Relaxed structures from a DFT study of a stack of Al2O3 on Ga-terminated GaAs(001)

They can include metastable forms and reference structures, such as a clean host or a free molecule. Learned potentials proposed many of the starting structures, and made any amorphous part.

A periodic cell (Al56As48Ga56H2O95), relaxed in r2SCAN:
257
Lattice="11.3358 0 0 0 11.3358 0 -0.0466 0.1965 31.2178" pbc="T T T"
Ga 8.665 8.696 0.165
Ga 2.573 8.819 0.238
Ga 8.162 2.742 0.266
O 1.729 4.084 0.256
Ga 5.793 5.503 0.327
Ga 0.131 11.254 0.316
Ga 5.267 0.469 0.497
Ga 2.862 2.903 0.99
As 9.816 4.289 1.386
As 1.26 7.15 1.476
As 7.064 7.264 1.489
As 4.102 10.052 1.708
As 9.895 10.057 1.742
As 1.336 1.33 1.918
As 6.965 1.458 1.881
As 4.369 4.442 1.959
Ga 8.46 5.738 2.919
Ga 11.22 2.963 2.995
Ga 2.694 5.842 3.042
Ga 5.609 8.603 3.008
Ga 11.296 8.532 3.054
Ga 8.45 0.041 3.202
Ga 5.701 2.965 3.334
Ga 2.784 11.344 3.3
As 9.85 7.122 4.447
As 9.847 1.559 4.511
As 1.329 4.346 4.453
As 4.163 7.225 4.468
As 6.999 9.955 4.535
As 4.203 1.505 4.615
As 7.136 4.431 4.572
As 1.322 9.92 4.587
Ga 11.26 0.096 5.917
Ga 2.738 2.944 5.941
Ga 11.269 5.747 5.907
Ga 5.593 5.8 5.899
Ga 8.444 8.531 5.914
Ga 5.625 0.074 5.987
Ga 8.476 2.95 5.978
Ga 2.784 8.574 5.981
As 4.191 4.364 7.325
As 9.852 9.994 7.32
As 1.339 1.498 7.356
As 7.042 1.521 7.367
As 9.883 4.349 7.382
As 1.349 7.153 7.359
As 7.008 7.167 7.364
As 4.191 10.002 7.385
Ga 2.765 0.084 8.786
Ga 8.461 0.08 8.753
Ga 5.595 2.936 8.763
Ga 11.269 2.91 8.787
Ga 8.43 5.743 8.78
Ga 2.786 5.762 8.766
Ga 5.61 8.594 8.794
Ga 11.277 8.6 8.767
As 4.194 1.503 10.181
As 9.856 1.478 10.205
As 1.369 4.334 10.152
As 7.013 4.331 10.211
As 4.177 7.19 10.206
As 9.84 7.185 10.174
As 1.357 10.001 10.223
As 7.048 10.02 10.172
Ga 11.295 5.767 11.541
Ga 5.636 0.086 11.588
Ga 11.285 0.093 11.65
Ga 2.752 2.914 11.568
Ga 8.405 2.863 11.623
Ga 5.607 5.788 11.614
Ga 8.436 8.604 11.607
Ga 2.773 8.59 11.676
As 4.146 4.344 12.949
As 9.895 4.314 12.915
As 1.377 1.534 13.047
As 1.325 7.126 13.046
As 6.985 7.253 13.04
As 4.255 10.035 13.038
As 9.874 9.975 13.049
As 6.991 1.456 13.096
Ga 8.486 5.76 14.235
Ga 2.884 0.163 14.429
Ga 5.488 2.946 14.396
Ga 11.274 2.984 14.433
Ga 2.773 5.699 14.441
Ga 11.305 8.588 14.495
Ga 8.43 11.313 14.494
Ga 5.544 8.607 14.593
As 6.992 4.441 15.568
As 9.869 1.491 15.795
As 9.832 7.042 15.817
As 1.581 9.97 15.772
As 4.001 7.185 15.892
As 4.118 1.646 15.983
As 1.355 4.314 15.951
As 7.083 9.953 16.085
Ga 8.22 2.895 16.882
Ga 0.222 0.193 16.967
Ga 5.62 5.813 17.038
Ga 5.81 0.398 17.219
Ga 0.16 5.979 17.317
Ga 8.207 8.018 17.341
Ga 2.378 2.723 17.598
Ga 2.647 8.579 17.675
O 6.989 1.783 17.879
O 6.666 7.152 17.947
O 0.902 7.681 17.897
H 5.035 4.746 18.035
O 1.286 1.24 18.184
O 8.703 3.699 18.447
O 11.163 10.411 18.422
O 4.314 8.396 18.639
O 4.784 11.232 18.686
Al 11.105 8.704 18.807
O 11.252 5.089 18.921
O 9.428 8.005 18.858
O 2.824 3.887 18.995
O 2.314 9.983 19.213
Al 7.542 2.435 19.494
Al 5.819 7.62 19.534
Al 1.116 11.294 19.551
Al 10.027 3.877 19.671
Al 4.016 9.752 19.783
Al 5.208 0.79 20.104
O 6.388 3.781 20.077
Al 4.385 4.048 20.075
Al 1.383 4.754 20.118
O 4.92 6.062 20.214
O 6.92 0.757 20.313
O 9.131 2.31 20.305
O 0.339 3.171 20.342
O 1.882 6.603 20.276
O 7.342 6.912 20.398
O 6.074 9.308 20.432
Al 8.882 7.689 20.579
O -0.018 8.601 20.585
O 4.352 2.233 20.69
Al 7.235 5.2 20.804
O 10.897 11.285 20.769
O 9.048 4.914 20.857
O 1.857 0.886 20.999
Al 3.466 6.698 21.034
O 8.738 9.369 21.112
O 3.83 8.449 21.159
Al 7.333 10.503 21.198
O 4.282 11.017 21.182
O 3.082 4.657 21.268
Al 9.739 1.131 21.351
Al 0.577 7.076 21.407
Al 10.406 9.805 21.588
Al 0.9 2.213 21.664
O 0.315 5.293 21.653
Al 3.389 1.187 21.822
O 9.89 7.136 22.048
O 8.568 0.247 22.225
Al 5.019 9.28 22.243
Al 9.996 5.261 22.391
O 6.76 5.209 22.522
O 10.771 1.849 22.619
O 2.167 2.743 22.815
O 6.47 10.332 22.839
O 3.544 6.553 22.909
Al 2.978 4.486 23.026
O 1.052 7.685 23.017
O 6.036 7.875 23.028
O 6.675 2.111 23.258
O 9.024 3.855 23.312
Al 5.39 6.188 23.319
O 10.752 9.693 23.323
O 3.987 0.851 23.461
Al 7.233 3.796 23.505
O 4.628 4.372 23.613
O 3.725 9.406 23.604
Al 7.659 0.348 23.753
Al 10.649 7.62 23.827
Al 2.649 7.919 23.793
Al 9.844 2.457 24.002
O 10.637 5.824 24.027
Al 7.137 8.861 24.083
O 1.49 0.692 24.28
Al 5.337 1.621 24.274
Al 0.378 10.672 24.473
Al 3.079 10.895 24.462
Al 1.541 2.574 24.613
O 2.029 4.443 24.557
O 8.245 10.19 24.566
O 8.771 7.809 24.68
O 8.762 1.395 24.84
O 11.16 3.085 24.962
O 1.759 9.691 25.019
O 5.295 6.285 25.074
O 6.42 0.498 25.21
O 6.815 4.211 25.153
Al 5.003 4.454 25.402
Al 10.87 4.804 25.401
O 4.68 2.648 25.518
O 2.325 7.184 25.471
Al 9.477 9.384 25.506
O 11.016 8.17 25.572
O 6.11 8.956 25.619
O 10.605 10.78 25.826
O 3.984 11.393 25.944
Al 2.245 5.461 26.017
Al 1.332 8.463 26.234
O 9.389 5.128 26.331
Al 5.85 7.334 26.338
Al 7.792 1.152 26.419
O 2.03 2.307 26.376
Al 5.647 10.523 26.374
Al 8.96 7.096 26.501
Al 3.705 1.73 26.607
O 3.755 4.864 26.647
Al 7.601 4.568 26.71
O 0.626 5.234 26.74
O 7.336 6.503 26.815
O 7.924 2.782 27.041
O 8.87 8.909 27.098
O 4.611 7.231 27.585
Al 10.54 11.089 27.555
O 6.681 11.492 27.614
O 9.076 0.685 27.804
Al 0.865 2.3 27.775
O 6.052 4.525 27.8
O 2.088 9.013 27.757
O 4.83 9.835 27.852
O 0.704 0.554 28.02
O 10.676 3.161 27.991
O 9.945 6.915 27.995
Al 10.403 5.173 28.101
O 4.353 1.679 28.223
Al 4.512 5.535 28.263
Al 9.016 2.653 28.432
Al 3.745 8.534 28.393
O 11.008 9.697 28.509
O 8.633 4.513 28.753
Al 9.655 8.546 28.765
Al 4.832 11.312 28.776
Al 1.425 10.351 28.919
O 1.861 2.836 29.124
O 3.042 5.375 29.127
Al 7.693 11.454 29.22
Al 6.955 4.86 29.292
O 3.023 11.29 29.295
Al 3.138 1.718 29.54
O 0.103 5.346 29.583
O 5.691 6.039 29.732
O 8.425 9.84 29.713
Al 1.716 4.574 29.799
O 8.286 1.846 29.88
O 3.515 8.476 30.073
O 6.011 11.448 30.089
H 10.776 0.957 30.398
O 9.784 7.723 30.471
O 1.172 10.139 30.704
O 6.901 4.22 30.926
O 3.942 1.97 31.062
Ga 10.859 6.258 31.141

A periodic cell (Al56As48Ga56H2O95), relaxed in HSE06:
257
Lattice="11.3358 0 0 0 11.3358 0 -0.0466 0.1965 31.2178" pbc="T T T"
O 1.737 4.086 0.234
Ga 8.669 8.697 0.151
Ga 2.569 8.823 0.225
Ga 8.163 2.745 0.252
Ga 5.801 5.5 0.318
Ga 0.133 11.255 0.314
Ga 5.262 0.47 0.482
Ga 2.861 2.904 0.973
As 9.814 4.292 1.381
As 1.256 7.151 1.468
As 7.068 7.266 1.482
As 4.1 10.053 1.702
As 9.895 10.055 1.738
As 1.337 1.334 1.918
As 6.962 1.461 1.87
As 4.37 4.443 1.952
Ga 8.46 5.74 2.914
Ga 11.218 2.968 2.991
Ga 2.692 5.844 3.032
Ga 5.61 8.603 2.999
Ga 11.295 8.53 3.052
Ga 8.448 0.042 3.193
Ga 5.7 2.966 3.331
Ga 2.786 11.345 3.298
As 1.329 4.349 4.449
As 9.848 7.122 4.446
As 9.846 1.561 4.505
As 4.163 7.225 4.46
As 6.998 9.955 4.53
As 4.204 1.507 4.614
As 7.137 4.434 4.568
As 1.321 9.92 4.583
Ga 11.259 0.098 5.912
Ga 2.737 2.946 5.939
Ga 11.27 5.748 5.906
Ga 5.591 5.802 5.894
Ga 8.443 8.533 5.911
Ga 5.626 0.074 5.986
Ga 8.475 2.951 5.976
Ga 2.785 8.574 5.978
As 4.191 4.365 7.323
As 9.851 9.995 7.318
As 1.339 1.499 7.355
As 7.043 1.522 7.367
As 9.884 4.35 7.381
As 1.35 7.154 7.358
As 7.007 7.168 7.363
As 4.191 10.003 7.385
Ga 2.765 0.086 8.786
Ga 8.462 0.081 8.754
Ga 5.595 2.938 8.763
Ga 11.269 2.91 8.788
Ga 8.429 5.744 8.779
Ga 2.787 5.763 8.767
Ga 5.611 8.594 8.796
Ga 11.277 8.602 8.767
As 4.194 1.505 10.182
As 9.857 1.479 10.209
As 1.369 4.335 10.155
As 7.014 4.332 10.213
As 4.178 7.191 10.21
As 9.841 7.187 10.174
As 1.358 10.002 10.224
As 7.048 10.021 10.175
Ga 11.296 5.769 11.544
Ga 5.636 0.089 11.591
Ga 2.752 2.915 11.574
Ga 8.404 2.864 11.627
Ga 5.609 5.789 11.619
Ga 8.436 8.604 11.611
Ga 11.288 0.095 11.654
Ga 2.772 8.591 11.68
As 9.896 4.315 12.919
As 4.148 4.347 12.956
As 6.986 7.254 13.047
As 4.254 10.037 13.04
As 1.379 1.534 13.055
As 6.991 1.46 13.103
As 1.325 7.127 13.052
As 9.877 9.975 13.052
Ga 8.489 5.76 14.244
Ga 2.886 0.162 14.439
Ga 5.487 2.948 14.407
Ga 11.277 2.988 14.439
Ga 2.776 5.704 14.45
Ga 11.305 8.588 14.502
Ga 8.433 11.315 14.493
Ga 5.544 8.612 14.595
As 6.992 4.444 15.582
As 9.871 1.492 15.798
As 9.833 7.046 15.828
As 1.58 9.967 15.783
As 3.999 7.199 15.899
As 4.118 1.646 15.995
As 1.358 4.317 15.96
As 7.086 9.957 16.083
Ga 8.221 2.89 16.897
Ga 0.224 0.196 16.978
Ga 5.619 5.827 17.048
Ga 5.817 0.399 17.231
Ga 0.161 5.981 17.33
Ga 8.202 8.027 17.347
Ga 2.38 2.723 17.609
Ga 2.642 8.587 17.692
O 6.997 1.778 17.893
O 0.9 7.685 17.909
H 5.027 4.757 18.044
O 6.661 7.168 17.957
O 1.292 1.237 18.188
O 11.17 10.413 18.434
O 8.707 3.686 18.463
O 4.31 8.394 18.651
O 4.798 11.226 18.697
Al 11.101 8.708 18.813
O 11.253 5.079 18.926
O 9.423 8.018 18.86
O 2.826 3.884 19.006
O 2.323 9.984 19.218
Al 7.547 2.438 19.504
Al 5.812 7.619 19.547
Al 1.122 11.292 19.556
Al 10.026 3.877 19.688
Al 4.023 9.749 19.794
Al 5.214 0.784 20.114
O 6.385 3.78 20.082
Al 4.383 4.044 20.084
Al 1.378 4.752 20.129
O 4.923 6.057 20.227
O 6.923 0.753 20.324
O 9.131 2.308 20.32
O 1.884 6.594 20.29
O 0.339 3.171 20.355
O 7.342 6.911 20.401
O 6.07 9.306 20.449
Al 8.88 7.693 20.58
O -0.023 8.595 20.588
O 4.354 2.227 20.691
Al 7.225 5.201 20.81
O 10.9 11.28 20.782
O 9.039 4.916 20.863
O 1.857 0.886 21.001
Al 3.468 6.691 21.045
O 8.737 9.372 21.111
O 3.836 8.441 21.166
Al 7.331 10.502 21.21
O 4.281 11.016 21.186
O 3.085 4.653 21.279
Al 9.738 1.123 21.358
Al 0.574 7.073 21.41
O 0.301 5.297 21.648
Al 10.403 9.798 21.592
Al 0.897 2.206 21.669
Al 3.389 1.184 21.82
O 9.886 7.141 22.049
O 8.567 0.241 22.232
Al 5.027 9.267 22.248
Al 9.987 5.268 22.391
O 6.755 5.205 22.527
O 10.768 1.846 22.622
O 2.164 2.738 22.817
O 6.474 10.325 22.847
O 3.548 6.553 22.916
Al 2.984 4.477 23.034
O 1.054 7.685 23.014
O 6.041 7.872 23.041
O 6.675 2.111 23.27
O 9.02 3.858 23.316
Al 5.39 6.185 23.33
O 10.75 9.685 23.326
O 3.987 0.853 23.458
Al 7.229 3.797 23.511
O 4.631 4.377 23.624
O 3.726 9.404 23.601
Al 7.661 0.346 23.76
Al 10.653 7.624 23.824
Al 2.649 7.92 23.79
Al 9.839 2.459 24
O 10.633 5.828 24.022
Al 7.137 8.863 24.093
O 1.49 0.682 24.273
Al 5.337 1.617 24.279
Al 0.381 10.662 24.472
Al 3.082 10.894 24.452
Al 1.535 2.567 24.608
O 2.026 4.436 24.554
O 8.245 10.189 24.573
O 8.775 7.812 24.685
O 8.762 1.394 24.839
O 11.157 3.085 24.954
O 1.766 9.687 25.008
O 5.305 6.284 25.082
O 6.423 0.496 25.212
O 6.818 4.212 25.158
Al 5.011 4.456 25.411
Al 10.871 4.804 25.391
O 4.678 2.647 25.517
O 2.322 7.182 25.465
Al 9.484 9.38 25.501
O 11.022 8.173 25.565
O 6.115 8.955 25.626
O 10.611 10.774 25.824
O 3.99 11.394 25.93
Al 2.243 5.46 26.007
Al 1.335 8.463 26.224
O 9.395 5.13 26.325
Al 5.858 7.332 26.343
Al 7.792 1.149 26.416
O 2.024 2.295 26.369
Al 5.649 10.524 26.37
Al 8.965 7.097 26.498
Al 3.701 1.726 26.596
O 3.752 4.87 26.638
Al 7.609 4.57 26.713
O 0.626 5.231 26.727
O 7.344 6.504 26.819
O 7.92 2.778 27.035
O 8.882 8.907 27.096
O 4.614 7.238 27.583
Al 10.535 11.081 27.553
O 6.681 11.492 27.609
O 2.085 9.018 27.745
O 9.073 0.681 27.796
Al 0.858 2.294 27.767
O 6.043 4.53 27.785
O 4.828 9.841 27.843
O 0.693 0.553 28.019
O 10.672 3.16 27.984
O 9.951 6.913 27.987
Al 10.404 5.171 28.083
O 4.347 1.676 28.211
Al 4.503 5.541 28.253
Al 9.012 2.654 28.42
Al 3.742 8.542 28.383
O 11.01 9.696 28.508
O 8.618 4.513 28.725
Al 9.662 8.542 28.758
Al 4.831 11.317 28.764
Al 1.423 10.352 28.911
O 1.86 2.833 29.109
O 3.03 5.377 29.104
Al 7.694 11.455 29.209
Al 6.944 4.859 29.274
O 3.022 11.291 29.278
Al 3.133 1.714 29.524
O 0.096 5.339 29.572
O 5.679 6.026 29.725
O 8.424 9.843 29.709
Al 1.712 4.572 29.78
O 8.292 1.848 29.87
O 3.503 8.483 30.057
O 6.009 11.453 30.077
H 10.771 0.967 30.401
O 9.783 7.721 30.46
O 1.177 10.15 30.696
O 6.912 4.229 30.91
O 3.931 1.964 31.049
Ga 10.858 6.254 31.128
